Relaxed crystal structures

TaAu2 (I4/mmm), relaxed in r2SCAN:
{"group": "I4/mmm", "cell": {"a": 3.418, "c": 27.1}, "sites": [["Ta", "2a", 0, 0, 0], ["Ta", "4e", 0, 0, 0.4434], ["Au", "4e", 0, 0, 0.1112], ["Au", "4e", 0, 0, 0.3332], ["Au", "4e", 0, 0, 0.2224]]}

TaAu2 (Cmcm), relaxed in r2SCAN:
{"group": "Cmcm", "cell": {"a": 8.548, "b": 5.025, "c": 4.814}, "sites": [["Ta", "4c", 0, 0.1732, 0.25], ["Au", "8g", 0.3343, 0.1823, 0.25]]}
